Relaxed crystal structures

Ca3Co2Ge3O12 (Ia-3d), relaxed in r2SCAN+U:
{"group": "Ia-3d", "cell": {"a": 12.299}, "sites": [["Ca", "24c", 0.125, 0, 0.25], ["Co", "16a", 0, 0, 0], ["Ge", "24d", 0.375, 0, 0.25], ["O", "96h", 0.0339, 0.0508, 0.6514]]}

Ca11CuCo8Ge12O48 (C2), relaxed in r2SCAN+U:
{"group": "C2", "cell": {"a": 12.091, "b": 17.201, "c": 10.52, "beta": 125.26}, "sites": [["Cu", "2a", 0, 0.045, 0], ["Ca", "2a", 0, 0.5006, 0], ["Ca", "2b", 0, 0.2501, 0.5], ["Ca", "2b", 0, 0.7511, 0.5], ["Ca", "4c", 0.1913, 0.1914, 0.1286], ["Ca", "4c", 0.1871, 0.0625, 0.6258], ["Ca", "4c", 0.9393, 0.8158, 0.1219], ["Ca", "4c", 0.0633, 0.4373, 0.3752], ["Co", "4c", -0.0004, 0.625, 0.2507], ["Co", "4c", 0.0002, 0.1252, 0.2496], ["Co", "4c", 0.7506, 0.876, 0.2489], ["Co", "4c", 0.2495, 0.8749, 0.251], ["Ge", "4c", 0.9377, 0.3129, 0.1254], ["Ge", "4c", 0.0639, 0.9376, 0.3765], ["Ge", "4c", 0.3138, 0.1872, 0.8761], ["Ge", "4c", 0.6882, 0.061, 0.6277], ["Ge", "4c", 0.2471, -0.0033, 0.0041], ["Ge", "4c", 0.7498, 0.2502, 0.5001], ["O", "4c", 0.859, 0.1653, 0.2649], ["O", "4c", 0.1372, 0.0834, 0.2263], ["O", "4c", 0.6069, 0.1163, 0.1676], ["O", "4c", 0.3914, 0.1333, 0.3327], ["O", "4c", 0.9079, 0.3331, 0.2673], ["O", "4c", 0.0969, 0.9154, 0.24], ["O", "4c", 0.0594, 0.3841, 0.1663], ["O", "4c", 0.9402, 0.8669, 0.3327], ["O", "4c", 0.8585, 0.4653, 0.3659], ["O", "4c", 0.1422, 0.7831, 0.1355], ["O", "4c", 0.132, 0.1745, 0.4473], ["O", "4c", 0.8735, 0.0731, 0.0486], ["O", "4c", 0.7908, 0.9339, 0.4285], ["O", "4c", 0.2092, 0.318, 0.0674], ["O", "4c", 0.7355, 0.9749, 0.148], ["O", "4c", 0.2663, 0.2764, 0.3489], ["O", "4c", 0.6428, 0.067, 0.4357], ["O", "4c", 0.3588, 0.1829, 0.0683], ["O", "4c", 0.915, 0.5261, 0.151], ["O", "4c", 0.0823, 0.724, 0.3496], ["O", "4c", 0.0097, 0.0346, 0.3663], ["O", "4c", 0.9906, 0.216, 0.1325], ["O", "4c", 0.8176, 0.3251, 0.4503], ["O", "4c", 0.1812, 0.9227, 0.0541]]}

Ca11Co8PdGe12O48 (C2), relaxed in r2SCAN+U:
{"group": "C2", "cell": {"a": 12.277, "b": 17.444, "c": 10.681, "beta": 125.4}, "sites": [["Pd", "2a", 0, 0.0573, 0], ["Ca", "2a", 0, 0.5012, 0], ["Ca", "2b", 0, 0.252, 0.5], ["Ca", "2b", 0, 0.7505, 0.5], ["Ca", "4c", 0.1894, 0.1917, 0.1287], ["Ca", "4c", 0.1889, 0.0629, 0.6263], ["Ca", "4c", 0.9388, 0.8148, 0.1227], ["Ca", "4c", 0.0635, 0.4372, 0.3765], ["Co", "4c", -0.0007, 0.6253, 0.2499], ["Co", "4c", -0.0011, 0.1269, 0.2554], ["Co", "4c", 0.7494, 0.8761, 0.2486], ["Co", "4c", 0.2457, 0.8762, 0.2471], ["Ge", "4c", 0.9373, 0.3131, 0.1271], ["Ge", "4c", 0.0633, 0.9376, 0.3775], ["Ge", "4c", 0.3149, 0.1876, 0.8769], ["Ge", "4c", 0.6866, 0.0613, 0.6264], ["Ge", "4c", 0.2496, -0.004, 0.0041], ["Ge", "4c", 0.7497, 0.2508, 0.4992], ["O", "4c", 0.8557, 0.1672, 0.2665], ["O", "4c", 0.1396, 0.082, 0.2311], ["O", "4c", 0.6085, 0.1163, 0.1652], ["O", "4c", 0.3883, 0.1338, 0.3333], ["O", "4c", 0.9104, 0.3323, 0.2688], ["O", "4c", 0.0963, 0.9138, 0.244], ["O", "4c", 0.0559, 0.384, 0.1654], ["O", "4c", 0.9427, 0.8674, 0.3353], ["O", "4c", 0.8613, 0.4678, 0.3672], ["O", "4c", 0.1381, 0.7812, 0.1315], ["O", "4c", 0.1355, 0.1757, 0.4539], ["O", "4c", 0.8641, 0.0735, 0.0454], ["O", "4c", 0.792, 0.9353, 0.4315], ["O", "4c", 0.2061, 0.3167, 0.0646], ["O", "4c", 0.7339, 0.977, 0.1465], ["O", "4c", 0.2664, 0.2743, 0.3514], ["O", "4c", 0.6459, 0.0665, 0.439], ["O", "4c", 0.3551, 0.1839, 0.0645], ["O", "4c", 0.9152, 0.5246, 0.1507], ["O", "4c", 0.0835, 0.7254, 0.3508], ["O", "4c", 0.0087, 0.0331, 0.3676], ["O", "4c", 0.9905, 0.2177, 0.1346], ["O", "4c", 0.8182, 0.3249, 0.4537], ["O", "4c", 0.1878, 0.9198, 0.0495]]}

Ca11AgCo8Ge12O48 (C2), relaxed in r2SCAN+U:
{"group": "C2", "cell": {"a": 12.301, "b": 17.38, "c": 10.68, "beta": 125.29}, "sites": [["Ag", "2a", 0, 0.03, 0], ["Ca", "2a", 0, 0.5003, 0], ["Ca", "2b", 0, 0.2517, 0.5], ["Ca", "2b", 0, 0.7505, 0.5], ["Ca", "4c", 0.1891, 0.1891, 0.1273], ["Ca", "4c", 0.1885, 0.0628, 0.6262], ["Ca", "4c", 0.9387, 0.8146, 0.1231], ["Ca", "4c", 0.0628, 0.4372, 0.3755], ["Co", "4c", -0.0002, 0.6253, 0.2496], ["Co", "4c", -0.0004, 0.1261, 0.2539], ["Co", "4c", 0.7496, 0.8752, 0.2493], ["Co", "4c", 0.247, 0.8763, 0.248], ["Ge", "4c", 0.937, 0.3123, 0.1258], ["Ge", "4c", 0.0633, 0.9375, 0.3769], ["Ge", "4c", 0.3139, 0.1876, 0.8764], ["Ge", "4c", 0.6853, 0.0623, 0.6236], ["Ge", "4c", 0.2511, -0.003, 0.0027], ["Ge", "4c", 0.7498, 0.2507, 0.4991], ["O", "4c", 0.8562, 0.1676, 0.2661], ["O", "4c", 0.1435, 0.0837, 0.2363], ["O", "4c", 0.609, 0.1162, 0.1648], ["O", "4c", 0.3903, 0.1341, 0.3346], ["O", "4c", 0.9095, 0.3326, 0.2671], ["O", "4c", 0.0945, 0.9157, 0.2404], ["O", "4c", 0.0561, 0.383, 0.1654], ["O", "4c", 0.9431, 0.867, 0.3349], ["O", "4c", 0.8614, 0.4682, 0.3684], ["O", "4c", 0.1387, 0.7817, 0.1314], ["O", "4c", 0.1349, 0.1759, 0.4537], ["O", "4c", 0.8619, 0.074, 0.0469], ["O", "4c", 0.7919, 0.9348, 0.433], ["O", "4c", 0.2073, 0.3159, 0.0644], ["O", "4c", 0.7331, 0.9758, 0.1478], ["O", "4c", 0.2661, 0.2739, 0.3511], ["O", "4c", 0.6436, 0.0667, 0.4354], ["O", "4c", 0.356, 0.1836, 0.0649], ["O", "4c", 0.9162, 0.5238, 0.15], ["O", "4c", 0.0841, 0.726, 0.3508], ["O", "4c", 0.0083, 0.033, 0.3677], ["O", "4c", 0.9908, 0.2168, 0.133], ["O", "4c", 0.8177, 0.3253, 0.4528], ["O", "4c", 0.1846, 0.9226, 0.0487]]}
